Relaxed structures: I4/mcm Ta2B(001) on F-43m BeS(110)

3 cells of Ta2B(001) on 6 of BeS(110), with [010] along [1-1-2]; the film is strained by +3.3% and −2.6% in the plane and −0.2% along its normal. The learned potential PET-MAD placed the film on the substrate, for up to three pairs of terminations. DFT then relaxed up to 6 Å on each side of the interface, with the rest of the substrate held and the rest of the film rigid, and the same atoms of each slab alone.

The interface (30 B, 66 Be, 66 S and 60 Ta atoms), relaxed in r2SCAN+rVV10:
222
Lattice="3.4399 4.8647 0 -13.7595 9.7294 0 0 0 43.2" pbc="T T F"
S -1.722 3.59 6.795
S 1.717 3.59 6.795
S -8.602 8.455 6.795
S -5.162 8.455 6.795
S -1.722 8.455 6.795
S -8.602 13.319 6.795
Be -3.442 4.526 7.287
Be -0.002 4.526 7.287
Be -10.322 9.39 7.287
Be -6.882 9.39 7.287
Be -3.442 9.39 7.287
Be -10.322 14.255 7.287
Be -1.718 2.434 8.545
Be 1.722 2.434 8.545
Be -8.598 7.299 8.545
Be -5.158 7.299 8.545
Be -1.718 7.299 8.545
Be -8.597 12.164 8.545
S 0.002 1.22 8.603
S -6.878 6.085 8.603
S -3.438 6.085 8.603
S 0.002 6.085 8.603
S -10.318 10.949 8.603
S -6.878 10.949 8.603
S -1.719 3.641 10.301
S 1.72 3.641 10.301
Be -3.439 4.861 10.332
Be 0.001 4.861 10.332
S -8.599 8.506 10.301
S -5.159 8.506 10.301
S -1.719 8.506 10.301
Be -10.319 9.726 10.332
Be -6.879 9.726 10.332
Be -3.439 9.726 10.332
S -8.599 13.371 10.301
Be -10.319 14.591 10.332
S 0 1.216 12.025
Be -1.72 2.432 12.025
Be 1.72 2.432 12.025
S -6.88 6.081 12.025
S -3.44 6.081 12.025
S 0 6.081 12.025
Be -8.6 7.297 12.025
Be -5.16 7.297 12.025
Be -1.72 7.297 12.025
S -10.32 10.946 12.025
S -6.88 10.946 12.025
Be -8.6 12.162 12.025
Be 0 0 13.745
S -5.16 3.649 13.745
S -1.72 3.648 13.745
S 1.72 3.649 13.745
Be -6.88 4.865 13.745
Be -3.44 4.865 13.745
Be 0 4.865 13.745
S -12.04 8.513 13.745
S -8.6 8.513 13.745
S -5.16 8.513 13.745
Be -10.32 9.729 13.745
Be -6.88 9.729 13.745
S 0 1.216 15.465
Be -1.72 2.432 15.465
Be 1.72 2.432 15.465
S -6.88 6.081 15.465
S -3.44 6.081 15.465
S 0 6.081 15.465
Be -8.6 7.297 15.465
Be -5.16 7.297 15.465
Be -1.72 7.297 15.465
S -10.32 10.946 15.465
S -6.88 10.946 15.465
Be -8.6 12.162 15.465
Be 0 0 17.185
S -5.16 3.648 17.185
S -1.72 3.648 17.185
S 1.72 3.649 17.185
Be -6.88 4.865 17.185
Be -3.44 4.865 17.185
Be 0 4.865 17.185
S -12.04 8.513 17.185
S -8.6 8.513 17.185
S -5.16 8.513 17.185
Be -10.32 9.729 17.185
Be -6.88 9.729 17.185
S 0 1.216 18.905
Be -1.72 2.432 18.905
Be 1.72 2.432 18.905
S -6.88 6.081 18.905
S -3.44 6.081 18.905
S 0 6.081 18.905
Be -8.6 7.297 18.905
Be -5.16 7.297 18.905
Be -1.72 7.297 18.905
S -10.32 10.946 18.905
S -6.88 10.946 18.905
Be -8.6 12.162 18.905
Be 0.013 0.017 20.597
S 1.75 3.667 20.578
Be -3.484 4.803 20.638
Be 0.031 4.883 20.628
S -12.028 8.537 20.627
S -5.168 8.53 20.566
S -8.604 8.556 20.603
Be -10.305 9.748 20.617
Be -6.88 9.746 20.608
Be -3.449 9.712 20.608
S -1.704 3.678 20.654
S -1.763 8.429 20.727
S 0.062 1.286 22.248
S -6.952 6.181 22.227
Be -5.172 7.245 22.192
Be -11.953 12.128 22.225
Be -8.646 7.362 22.29
S -10.251 10.934 22.344
S -6.896 11.001 22.314
Be -8.607 12.215 22.341
Be -1.616 2.522 22.411
S -3.558 5.915 22.403
S 0.098 6.093 22.357
Be -1.756 7.111 22.496
S -5.026 8.501 23.797
S 2.026 3.584 23.891
Be -0.045 0.267 24.026
Be -7.094 5.204 24.017
Be -6.521 9.96 24.038
Be 0.587 5.036 24.07
Be -4.526 5.084 24.147
S -8.818 8.368 24.236
S -12.049 8.673 24.167
Be -10.241 10.077 24.3
S -1.32 3.484 24.434
S -1.677 7.682 24.567
Ta -9.986 12.179 25.991
Ta -1.439 1.433 26.084
Ta 0.865 3.258 26.074
Ta -3.214 3.854 26.128
Ta -0.782 5.715 26.108
Ta -3.639 6.64 26.102
Ta -7.801 7.01 26.122
Ta -10.603 7.73 26.076
Ta -5.31 9.165 26.149
Ta -8.087 9.877 26.128
Ta -12.357 10.317 26.142
Ta -5.991 4.695 26.159
B 2.88 4.344 27.169
B -5.709 6.876 27.181
B -10.259 10.043 27.251
B -1.108 3.58 27.432
B -6.249 10.902 27.447
B -1.679 7.663 27.48
Ta -0.155 1.636 28.512
Ta -3.002 2.501 28.51
Ta 0.822 4.649 28.509
Ta -4.737 4.995 28.545
Ta -2.06 5.485 28.524
Ta -3.825 7.907 28.528
Ta -9.33 8.198 28.526
Ta -6.649 8.719 28.546
Ta -12.2 8.97 28.507
Ta -8.403 11.147 28.536
Ta -11.229 11.953 28.482
Ta -7.562 5.785 28.568
B -1.094 3.581 29.615
B -1.677 7.66 29.592
B -6.272 10.893 29.642
B 2.903 4.375 29.749
B -10.294 10.074 29.729
B -5.692 6.844 29.836
Ta -1.503 1.425 30.93
Ta 0.99 3.301 30.928
Ta -3.207 3.861 30.923
Ta -6.084 4.66 30.948
Ta -0.715 5.75 30.923
Ta -3.57 6.554 30.937
Ta -10.677 7.912 30.937
Ta -5.297 9.018 30.948
Ta -8.177 9.799 30.94
Ta -12.388 10.352 30.925
Ta -9.892 12.23 30.933
Ta -7.815 7.124 30.956
B -1.107 3.588 32.106
B 2.906 4.399 32.106
B -5.693 6.832 32.106
B -1.68 7.642 32.106
B -10.28 10.075 32.106
B -6.267 10.885 32.106
Ta -0.158 1.686 33.354
Ta -3.009 2.518 33.353
Ta 0.796 4.661 33.353
Ta -4.744 4.929 33.354
Ta -2.057 5.492 33.353
Ta -7.596 5.762 33.353
Ta -3.79 7.904 33.353
Ta -9.331 8.172 33.354
Ta -6.643 8.735 33.353
Ta -12.182 9.005 33.353
Ta -8.377 11.147 33.353
Ta -11.23 11.978 33.353
B -1.106 3.588 34.592
B 2.908 4.399 34.59
B -5.693 6.831 34.592
B -1.679 7.642 34.59
B -10.279 10.074 34.592
B -6.265 10.886 34.59
Ta -1.466 1.455 35.79
Ta 1.014 3.348 35.789
Ta -3.228 3.831 35.789
Ta -6.052 4.698 35.79
Ta -0.744 5.723 35.787
Ta -3.573 6.592 35.789
Ta -7.814 7.074 35.789
Ta -10.639 7.941 35.79
Ta -5.33 8.966 35.787
Ta -8.159 9.835 35.789
Ta -12.401 10.317 35.789
Ta -9.917 12.209 35.787
B -1.106 3.588 36.421
B 2.908 4.396 36.419
B -5.693 6.831 36.421
B -1.679 7.639 36.419
B -10.279 10.075 36.421
B -6.265 10.882 36.419

The strained slab of I4/mcm Ta2B(001) alone (30 B and 60 Ta atoms), relaxed in r2SCAN+rVV10:
90
Lattice="3.4399 4.8647 0 -13.7595 9.7294 0 0 0 24" pbc="T T F"
Ta -1.501 1.423 6.85
Ta 0.984 3.317 6.851
Ta -3.188 3.903 6.851
Ta -6.087 4.666 6.851
Ta -0.704 5.797 6.851
Ta -3.602 6.56 6.851
Ta -7.775 7.147 6.851
Ta -10.674 7.91 6.851
Ta -5.29 9.04 6.85
Ta -8.19 9.803 6.851
Ta -12.361 10.39 6.851
Ta -9.877 12.283 6.85
B -1.102 3.61 7.979
B 2.911 4.421 7.981
B -5.689 6.853 7.978
B -1.676 7.664 7.983
B -10.275 10.096 7.98
B -6.262 10.907 7.981
Ta -0.161 1.708 9.242
Ta -3.008 2.546 9.243
Ta 0.804 4.674 9.243
Ta -4.748 4.952 9.242
Ta -2.043 5.511 9.243
Ta -7.595 5.789 9.243
Ta -3.783 7.917 9.243
Ta -9.334 8.195 9.243
Ta -6.629 8.755 9.243
Ta -12.182 9.032 9.243
Ta -8.369 11.16 9.243
Ta -11.216 11.998 9.243
B -1.102 3.61 10.435
B 2.911 4.421 10.434
B -5.689 6.853 10.436
B -1.676 7.664 10.432
B -10.275 10.096 10.434
B -6.262 10.907 10.434
Ta -1.497 1.447 11.661
Ta 1.004 3.327 11.662
Ta -3.208 3.893 11.661
Ta -6.084 4.69 11.661
Ta -0.707 5.773 11.661
Ta -3.583 6.57 11.661
Ta -7.794 7.136 11.661
Ta -10.671 7.933 11.661
Ta -5.293 9.016 11.661
Ta -8.17 9.813 11.662
Ta -12.381 10.379 11.661
Ta -9.88 12.259 11.661
B -1.102 3.61 12.834
B 2.911 4.42 12.834
B -5.689 6.853 12.834
B -1.675 7.663 12.834
B -10.275 10.096 12.834
B -6.262 10.906 12.834
Ta -0.153 1.707 14.082
Ta -3.004 2.54 14.081
Ta 0.801 4.682 14.081
Ta -4.74 4.95 14.082
Ta -2.052 5.513 14.081
Ta -7.591 5.783 14.081
Ta -3.785 7.925 14.081
Ta -9.326 8.193 14.082
Ta -6.638 8.756 14.081
Ta -12.177 9.026 14.081
Ta -8.372 11.168 14.081
Ta -11.225 11.999 14.081
B -1.101 3.609 15.32
B 2.912 4.42 15.318
B -5.688 6.852 15.32
B -1.674 7.663 15.318
B -10.274 10.095 15.32
B -6.261 10.907 15.318
Ta -1.461 1.476 16.518
Ta 1.019 3.369 16.516
Ta -3.223 3.852 16.517
Ta -6.048 4.719 16.518
Ta -0.739 5.744 16.515
Ta -3.568 6.613 16.516
Ta -7.81 7.095 16.517
Ta -10.634 7.963 16.518
Ta -5.325 8.987 16.515
Ta -8.154 9.856 16.516
Ta -12.396 10.338 16.517
Ta -9.912 12.23 16.515
B -1.101 3.609 17.149
B 2.912 4.417 17.147
B -5.688 6.853 17.149
B -1.674 7.66 17.147
B -10.274 10.096 17.149
B -6.261 10.903 17.147

The interface (30 B, 66 Be, 66 S and 60 Ta atoms), relaxed in r2SCAN+rVV10:
222
Lattice="3.4399 4.8647 0 -13.7595 9.7294 0 0 0 43.2" pbc="T T F"
S -1.722 3.59 6.744
S 1.717 3.59 6.744
S -8.602 8.455 6.744
S -5.162 8.455 6.744
S -1.722 8.455 6.744
S -8.602 13.319 6.744
Be -3.442 4.526 7.235
Be -0.002 4.526 7.235
Be -10.322 9.39 7.235
Be -6.882 9.39 7.235
Be -3.442 9.39 7.235
Be -10.322 14.255 7.235
Be -1.718 2.434 8.494
Be 1.722 2.434 8.494
Be -8.598 7.299 8.494
Be -5.158 7.299 8.494
Be -1.718 7.299 8.494
Be -8.597 12.164 8.494
S 0.002 1.22 8.552
S -6.878 6.085 8.552
S -3.438 6.085 8.552
S 0.002 6.085 8.552
S -10.318 10.949 8.552
S -6.878 10.949 8.552
S -1.719 3.641 10.25
S 1.72 3.641 10.25
S -8.599 8.506 10.25
S -5.159 8.506 10.25
S -1.719 8.506 10.25
S -8.599 13.371 10.25
Be -3.439 4.861 10.28
Be 0.001 4.861 10.28
Be -10.319 9.726 10.28
Be -6.879 9.726 10.28
Be -3.439 9.726 10.28
Be -10.319 14.591 10.28
S 0 1.216 11.973
Be -1.72 2.432 11.973
Be 1.72 2.432 11.973
S -6.88 6.081 11.973
S -3.44 6.081 11.973
S 0 6.081 11.973
Be -8.6 7.297 11.973
Be -5.16 7.297 11.973
Be -1.72 7.297 11.973
S -10.32 10.946 11.973
S -6.88 10.946 11.973
Be -8.6 12.162 11.973
Be 0 0 13.693
S -5.16 3.649 13.693
S -1.72 3.648 13.693
S 1.72 3.649 13.693
Be -6.88 4.865 13.693
Be -3.44 4.865 13.693
Be 0 4.865 13.693
S -12.04 8.513 13.693
S -8.6 8.513 13.693
S -5.16 8.513 13.693
Be -10.32 9.729 13.693
Be -6.88 9.729 13.693
S 0 1.216 15.413
Be -1.72 2.432 15.413
Be 1.72 2.432 15.413
S -6.88 6.081 15.413
S -3.44 6.081 15.413
S 0 6.081 15.413
Be -8.6 7.297 15.413
Be -5.16 7.297 15.413
Be -1.72 7.297 15.413
S -10.32 10.946 15.413
S -6.88 10.946 15.413
Be -8.6 12.162 15.413
Be 0 0 17.133
S -5.16 3.648 17.133
S -1.72 3.648 17.133
S 1.72 3.649 17.133
Be -6.88 4.865 17.133
Be -3.44 4.865 17.133
Be 0 4.865 17.133
S -12.04 8.513 17.133
S -8.6 8.513 17.133
S -5.16 8.513 17.133
Be -10.32 9.729 17.133
Be -6.88 9.729 17.133
S 0 1.216 18.853
Be -1.72 2.432 18.853
Be 1.72 2.432 18.853
S -6.88 6.081 18.853
S -3.44 6.081 18.853
S 0 6.081 18.853
Be -8.6 7.297 18.853
Be -5.16 7.297 18.853
Be -1.72 7.297 18.853
S -10.32 10.946 18.853
S -6.88 10.946 18.853
Be -8.6 12.162 18.853
S 1.736 3.674 20.535
S -8.6 8.53 20.544
S -5.165 8.549 20.505
Be -10.309 9.725 20.538
S -1.734 3.66 20.577
Be -3.472 4.848 20.622
Be -0.001 4.859 20.588
S -12.027 8.523 20.561
Be -13.738 9.739 20.555
Be -3.424 9.693 20.565
Be -6.892 9.752 20.561
S -1.724 8.461 20.688
Be -5.158 7.288 22.114
S 0.057 1.267 22.22
Be -1.694 2.377 22.213
S -6.905 6.128 22.206
Be -8.617 7.295 22.216
S -10.27 10.953 22.217
Be -11.981 12.153 22.197
S -6.884 10.967 22.273
Be -8.582 12.173 22.268
S 0.012 6.026 22.355
S -3.502 6.056 22.386
Be -1.721 7.237 22.513
S -5.241 8.473 23.799
S 2.001 3.646 23.853
Be -6.857 9.698 23.938
Be 0.03 0.234 24.041
S -8.593 8.435 24.012
S -12.005 8.595 23.992
Be -10.271 9.857 23.957
S -1.827 3.253 24.125
Be 0.513 5.03 24.141
Be -6.881 5.801 24.226
Be -4.299 5.611 24.286
S -1.602 7.934 24.627
B -5.467 7.144 25.205
B -0.803 4.066 25.403
B -10.101 10.56 25.628
Ta -1.19 1.764 26.097
Ta -3.055 4.174 26.089
Ta -10.403 8.309 26.115
Ta -5.165 9.478 26.079
Ta -9.728 12.652 26.131
Ta 1.257 3.702 26.233
Ta -5.833 5.024 26.188
Ta -0.514 6.167 26.248
Ta -3.333 6.939 26.231
Ta -7.672 7.418 26.162
Ta -7.945 10.212 26.202
Ta -12.248 10.699 26.186
B -5.508 7.27 27.11
B -0.917 3.938 27.232
B -10.083 10.47 27.357
B 3.097 4.776 27.542
B -6.078 11.299 27.453
B -1.479 8.048 27.627
Ta 0.032 2.121 28.599
Ta -2.771 2.925 28.577
Ta 0.944 5.066 28.609
Ta -4.567 5.403 28.58
Ta -1.864 5.835 28.601
Ta -7.359 6.166 28.595
Ta -3.654 8.288 28.585
Ta -9.121 8.602 28.618
Ta -6.429 9.076 28.574
Ta -11.951 9.393 28.602
Ta -8.204 11.544 28.606
Ta -11.037 12.335 28.63
B 3.099 4.798 29.647
B -1.488 8.049 29.613
B -6.06 11.272 29.665
B -0.909 3.987 29.91
B -5.503 7.226 29.925
B -10.08 10.466 29.914
Ta -1.298 1.833 31.016
Ta 1.202 3.712 31.016
Ta -3.027 4.25 31.017
Ta -5.885 5.076 31.016
Ta -0.527 6.132 31.017
Ta -3.384 6.955 31.016
Ta -7.614 7.494 31.017
Ta -10.472 8.319 31.016
Ta -5.114 9.375 31.017
Ta -7.971 10.198 31.016
Ta -12.2 10.737 31.017
Ta -9.7 12.618 31.017
B -0.913 3.98 32.152
B -5.5 7.223 32.152
B -10.086 10.466 32.152
B 3.101 4.791 32.28
B -1.486 8.034 32.28
B -6.072 11.277 32.28
Ta 0.026 2.09 33.45
Ta -4.561 5.333 33.45
Ta -1.851 5.873 33.448
Ta -9.147 8.576 33.45
Ta -6.438 9.117 33.448
Ta -11.024 12.36 33.448
Ta -2.799 2.922 33.453
Ta 0.974 5.04 33.451
Ta -7.386 6.166 33.453
Ta -3.612 8.283 33.451
Ta -11.972 9.409 33.453
Ta -8.199 11.526 33.451
B 3.102 4.791 34.602
B -1.484 8.034 34.602
B -6.071 11.277 34.602
B -0.913 3.98 34.716
B -5.5 7.223 34.716
B -10.086 10.467 34.716
Ta -1.273 1.819 35.865
Ta 1.204 3.724 35.857
Ta -3.031 4.236 35.858
Ta -5.86 5.062 35.865
Ta -0.55 6.14 35.864
Ta -3.382 6.967 35.857
Ta -7.618 7.479 35.858
Ta -10.446 8.305 35.865
Ta -5.136 9.383 35.864
Ta -7.969 10.21 35.857
Ta -12.204 10.723 35.858
Ta -9.723 12.626 35.864
B -0.914 3.978 36.498
B -5.501 7.221 36.498
B -10.087 10.464 36.498

The strained slab of I4/mcm Ta2B(001) alone (30 B and 60 Ta atoms), relaxed in r2SCAN+rVV10:
90
Lattice="3.4399 4.8647 0 -13.7595 9.7294 0 0 0 24" pbc="T T F"
B -0.902 4.007 6.5
B -5.488 7.25 6.5
B -10.075 10.493 6.5
Ta -1.266 1.831 7.174
Ta 1.229 3.758 7.169
Ta -3.033 4.256 7.169
Ta -5.853 5.074 7.174
Ta -0.537 6.183 7.174
Ta -3.357 7.001 7.169
Ta -7.619 7.499 7.169
Ta -10.439 8.317 7.174
Ta -5.124 9.426 7.174
Ta -7.944 10.245 7.169
Ta -12.206 10.742 7.169
Ta -9.71 12.669 7.174
B -0.902 4.007 8.286
B -5.488 7.25 8.286
B -10.075 10.493 8.286
B 3.111 4.818 8.51
B -1.475 8.061 8.51
B -6.062 11.304 8.51
Ta 0.048 2.149 9.594
Ta -2.769 2.937 9.583
Ta 0.965 5.077 9.583
Ta -4.539 5.392 9.594
Ta -1.851 5.865 9.594
Ta -7.355 6.18 9.583
Ta -3.621 8.32 9.583
Ta -9.125 8.635 9.594
Ta -6.438 9.108 9.594
Ta -11.942 9.423 9.583
Ta -8.208 11.563 9.583
Ta -11.024 12.351 9.594
B 3.111 4.818 10.64
B -1.475 8.061 10.64
B -6.062 11.304 10.64
B -0.902 4.007 10.9
B -5.488 7.25 10.901
B -10.075 10.493 10.901
Ta -1.288 1.858 12.003
Ta 1.213 3.737 12.003
Ta -3.016 4.276 12.004
Ta -5.874 5.101 12.003
Ta -0.516 6.157 12.004
Ta -3.373 6.981 12.003
Ta -7.603 7.519 12.004
Ta -10.461 8.344 12.003
Ta -5.103 9.4 12.004
Ta -7.96 10.224 12.003
Ta -12.189 10.762 12.004
Ta -9.689 12.643 12.004
B -0.902 4.005 13.139
B -5.489 7.249 13.139
B -10.075 10.492 13.139
B 3.112 4.816 13.267
B -1.475 8.059 13.267
B -6.061 11.303 13.267
Ta 0.037 2.115 14.437
Ta -2.788 2.948 14.44
Ta 0.985 5.065 14.438
Ta -4.55 5.359 14.437
Ta -1.841 5.899 14.435
Ta -7.375 6.191 14.44
Ta -3.601 8.308 14.438
Ta -9.136 8.602 14.437
Ta -6.427 9.142 14.435
Ta -11.961 9.434 14.44
Ta -8.188 11.552 14.438
Ta -11.014 12.385 14.435
B 3.113 4.816 15.589
B -1.473 8.059 15.589
B -6.06 11.302 15.589
B -0.902 4.006 15.703
B -5.489 7.249 15.703
B -10.075 10.492 15.703
Ta 1.215 3.749 16.845
Ta -3.02 4.262 16.845
Ta -3.372 6.992 16.845
Ta -7.607 7.505 16.845
Ta -7.958 10.235 16.845
Ta -12.194 10.748 16.845
Ta -1.262 1.844 16.852
Ta -5.849 5.087 16.852
Ta -0.539 6.165 16.851
Ta -10.435 8.33 16.852
Ta -5.125 9.408 16.851
Ta -9.712 12.652 16.851
B -0.903 4.003 17.485
B -5.49 7.246 17.485
B -10.076 10.489 17.485

The interface (30 B, 66 Be, 66 S and 60 Ta atoms), relaxed in r2SCAN+rVV10:
222
Lattice="3.4399 4.8647 0 -13.7595 9.7294 0 0 0 43.2" pbc="T T F"
S -1.722 3.59 7.001
S 1.717 3.59 7.001
S -8.602 8.455 7.001
S -5.162 8.455 7.001
S -1.722 8.455 7.001
S -8.602 13.319 7.001
Be -3.442 4.526 7.493
Be -0.002 4.526 7.493
Be -10.322 9.39 7.493
Be -6.882 9.39 7.493
Be -3.442 9.39 7.493
Be -10.322 14.255 7.493
S 0.002 1.22 8.809
Be -1.718 2.434 8.751
Be 1.722 2.434 8.751
S -6.878 6.085 8.809
S -3.438 6.085 8.809
S 0.002 6.085 8.809
Be -8.598 7.299 8.751
Be -5.158 7.299 8.751
Be -1.718 7.299 8.751
S -10.318 10.949 8.809
S -6.878 10.949 8.809
Be -8.597 12.164 8.751
S -1.719 3.641 10.507
S 1.72 3.641 10.507
Be -3.439 4.861 10.538
Be 0.001 4.861 10.538
S -8.599 8.506 10.507
S -5.159 8.506 10.507
S -1.719 8.506 10.507
Be -10.319 9.726 10.538
Be -6.879 9.726 10.538
Be -3.439 9.726 10.538
S -8.599 13.371 10.507
Be -10.319 14.591 10.538
S 0 1.216 12.231
Be -1.72 2.432 12.231
Be 1.72 2.432 12.231
S -6.88 6.081 12.231
S -3.44 6.081 12.231
S 0 6.081 12.231
Be -8.6 7.297 12.231
Be -5.16 7.297 12.231
Be -1.72 7.297 12.231
S -10.32 10.946 12.231
S -6.88 10.946 12.231
Be -8.6 12.162 12.231
Be 0 0 13.951
S -5.16 3.649 13.951
S -1.72 3.648 13.951
S 1.72 3.649 13.951
Be -6.88 4.865 13.951
Be -3.44 4.865 13.951
Be 0 4.865 13.951
S -12.04 8.513 13.951
S -8.6 8.513 13.951
S -5.16 8.513 13.951
Be -10.32 9.729 13.951
Be -6.88 9.729 13.951
S 0 1.216 15.671
Be -1.72 2.432 15.671
Be 1.72 2.432 15.671
S -6.88 6.081 15.671
S -3.44 6.081 15.671
S 0 6.081 15.671
Be -8.6 7.297 15.671
Be -5.16 7.297 15.671
Be -1.72 7.297 15.671
S -10.32 10.946 15.671
S -6.88 10.946 15.671
Be -8.6 12.162 15.671
Be 0 0 17.39
S -5.16 3.648 17.39
S -1.72 3.648 17.39
S 1.72 3.649 17.39
Be -6.88 4.865 17.39
Be -3.44 4.865 17.39
Be 0 4.865 17.39
S -12.04 8.513 17.39
S -8.6 8.513 17.39
S -5.16 8.513 17.39
Be -10.32 9.729 17.39
Be -6.88 9.729 17.39
S 0 1.216 19.11
Be -1.72 2.432 19.11
Be 1.72 2.432 19.11
S -6.88 6.081 19.11
S -3.44 6.081 19.11
S 0 6.081 19.11
Be -8.6 7.297 19.11
Be -5.16 7.297 19.11
Be -1.72 7.297 19.11
S -10.32 10.946 19.11
S -6.88 10.946 19.11
Be -8.6 12.162 19.11
S 1.699 3.639 20.792
S -5.16 3.662 20.847
S -8.572 8.548 20.81
S -5.161 8.53 20.777
Be -10.312 9.715 20.812
Be -3.45 9.736 20.82
Be -6.859 9.76 20.822
S -8.593 13.367 20.821
Be -10.33 14.561 20.815
S -1.732 3.635 20.887
Be -3.436 4.868 20.874
Be -0.017 4.865 20.866
Be -5.18 7.27 22.408
Be -12.059 12.047 22.428
S -0.008 1.143 22.534
S -6.914 6.107 22.511
Be -8.556 7.379 22.527
S -10.283 10.918 22.508
S -6.8 11.007 22.512
Be -8.553 12.115 22.523
Be -1.71 2.332 22.563
S -3.451 6.138 22.607
S -0.06 6.086 22.649
Be -1.753 7.335 22.564
S 1.729 3.546 24.017
S -5.241 8.507 24.074
S -5.295 3.897 24.23
S -8.512 13.289 24.233
Be -10.312 14.443 24.239
Be 0.183 4.807 24.304
Be -7.098 5.036 24.314
S -8.444 8.599 24.323
Be -10.293 9.82 24.266
Be -6.728 9.948 24.305
S -1.828 3.332 24.486
Be -4.052 5.563 24.552
B -5.366 7.197 25.538
B -0.781 4.098 25.846
B -6.14 11.135 25.838
B -1.426 7.952 25.907
B -10.072 10.561 25.974
B 3.228 4.873 26.095
Ta -7.591 7.326 26.436
Ta -10.358 8.317 26.421
Ta -1.186 1.865 26.51
Ta 1.325 3.762 26.546
Ta -5.794 5.097 26.526
Ta -5.06 9.315 26.531
Ta -2.944 4.248 26.615
Ta -3.335 6.925 26.609
Ta -7.968 10.135 26.593
Ta -9.616 12.64 26.571
Ta -0.42 6.165 26.684
Ta -12.125 10.797 26.667
B -6.055 11.222 27.649
B -0.83 3.967 27.71
B 3.153 4.812 27.842
B -1.422 8.083 27.791
B -10.036 10.467 27.759
B -5.482 7.21 27.894
Ta 0.093 2.124 29.022
Ta -2.752 2.924 29.02
Ta 1.026 5.07 29.02
Ta -4.508 5.32 29.007
Ta -1.811 5.883 29.009
Ta -7.401 6.144 28.976
Ta -3.548 8.295 29.007
Ta -9.101 8.539 28.986
Ta -6.43 9.118 28.988
Ta -11.92 9.39 29.015
Ta -8.121 11.532 29
Ta -10.976 12.364 29.036
B -5.466 7.214 30.14
B 3.159 4.806 30.216
B -1.435 8.039 30.217
B -10.024 10.459 30.241
B -0.862 3.996 30.27
B -6.025 11.273 30.289
Ta -1.249 1.833 31.432
Ta 1.252 3.713 31.432
Ta -2.977 4.251 31.432
Ta -5.835 5.077 31.432
Ta -0.478 6.133 31.433
Ta -3.335 6.956 31.432
Ta -7.564 7.494 31.432
Ta -10.422 8.32 31.432
Ta -5.064 9.376 31.433
Ta -7.921 10.199 31.432
Ta -12.15 10.738 31.432
Ta -9.651 12.619 31.433
B -0.864 3.981 32.636
B 3.15 4.791 32.637
B -5.45 7.224 32.636
B -1.437 8.035 32.637
B -10.037 10.467 32.636
B -6.023 11.278 32.637
Ta 0.068 2.075 33.863
Ta -2.766 2.93 33.863
Ta 1.042 5.035 33.86
Ta -4.519 5.318 33.863
Ta -1.796 5.889 33.861
Ta -7.353 6.174 33.863
Ta -3.545 8.278 33.86
Ta -9.105 8.561 33.863
Ta -6.382 9.132 33.861
Ta -11.939 9.417 33.863
Ta -8.131 11.521 33.86
Ta -10.969 12.376 33.861
B -0.863 3.98 35.093
B 3.152 4.79 35.091
B -5.449 7.223 35.093
B -1.435 8.034 35.091
B -10.036 10.466 35.093
B -6.021 11.277 35.091
Ta -1.251 1.794 36.231
Ta 1.221 3.703 36.23
Ta -2.944 4.262 36.234
Ta -5.838 5.037 36.231
Ta -0.479 6.165 36.233
Ta -3.366 6.946 36.23
Ta -7.531 7.505 36.234
Ta -10.424 8.28 36.231
Ta -5.066 9.408 36.233
Ta -7.952 10.189 36.23
Ta -12.117 10.748 36.234
Ta -9.652 12.651 36.233

The strained slab of I4/mcm Ta2B(001) alone (30 B and 60 Ta atoms), relaxed in r2SCAN+rVV10:
90
Lattice="3.4399 4.8647 0 -13.7595 9.7294 0 0 0 24" pbc="T T F"
B -0.856 3.962 6.859
B 3.157 4.773 6.859
B -5.443 7.205 6.859
B -1.429 8.016 6.859
B -10.029 10.448 6.859
B -6.016 11.259 6.859
Ta -1.235 1.818 7.511
Ta 1.263 3.701 7.511
Ta -2.975 4.223 7.511
Ta -5.822 5.061 7.511
Ta -0.477 6.106 7.511
Ta -3.324 6.944 7.511
Ta -7.561 7.467 7.511
Ta -10.408 8.305 7.511
Ta -5.063 9.349 7.511
Ta -7.911 10.187 7.511
Ta -12.148 10.71 7.511
Ta -9.65 12.592 7.511
B -0.856 3.962 8.713
B 3.157 4.773 8.713
B -5.443 7.205 8.713
B -1.429 8.016 8.713
B -10.029 10.448 8.713
B -6.016 11.259 8.713
Ta 0.103 2.067 9.936
Ta -2.762 2.878 9.936
Ta 1.05 5.045 9.936
Ta -4.483 5.31 9.936
Ta -1.815 5.857 9.936
Ta -7.349 6.122 9.936
Ta -3.536 8.289 9.936
Ta -9.07 8.553 9.936
Ta -6.402 9.1 9.936
Ta -11.935 9.365 9.936
Ta -8.123 11.532 9.936
Ta -10.988 12.344 9.936
B -0.856 3.962 11.159
B 3.157 4.773 11.158
B -5.443 7.205 11.159
B -1.429 8.016 11.158
B -10.029 10.448 11.159
B -6.016 11.259 11.158
Ta -1.242 1.813 12.35
Ta 1.259 3.692 12.351
Ta -2.97 4.231 12.351
Ta -5.828 5.056 12.35
Ta -0.471 6.112 12.351
Ta -3.328 6.936 12.351
Ta -7.557 7.474 12.351
Ta -10.415 8.299 12.35
Ta -5.057 9.355 12.351
Ta -7.914 10.179 12.351
Ta -12.143 10.717 12.351
Ta -9.644 12.598 12.351
B -0.857 3.96 13.554
B 3.157 4.771 13.555
B -5.443 7.203 13.554
B -1.43 8.014 13.555
B -10.03 10.447 13.554
B -6.016 11.257 13.555
Ta 0.075 2.054 14.782
Ta -2.759 2.91 14.781
Ta 1.049 5.015 14.779
Ta -4.512 5.297 14.782
Ta -1.788 5.869 14.78
Ta -7.346 6.153 14.781
Ta -3.538 8.258 14.779
Ta -9.098 8.541 14.782
Ta -6.375 9.112 14.78
Ta -11.932 9.396 14.781
Ta -8.124 11.501 14.779
Ta -10.961 12.355 14.78
B -0.856 3.96 16.011
B 3.159 4.77 16.009
B -5.442 7.203 16.011
B -1.428 8.013 16.009
B -10.029 10.446 16.011
B -6.014 11.256 16.009
Ta -1.244 1.774 17.15
Ta 1.228 3.682 17.148
Ta -5.831 5.017 17.15
Ta -3.359 6.926 17.148
Ta -10.417 8.26 17.15
Ta -7.945 10.169 17.148
Ta -2.937 4.242 17.152
Ta -0.472 6.144 17.151
Ta -7.524 7.485 17.152
Ta -5.059 9.388 17.151
Ta -12.11 10.728 17.152
Ta -9.645 12.631 17.151
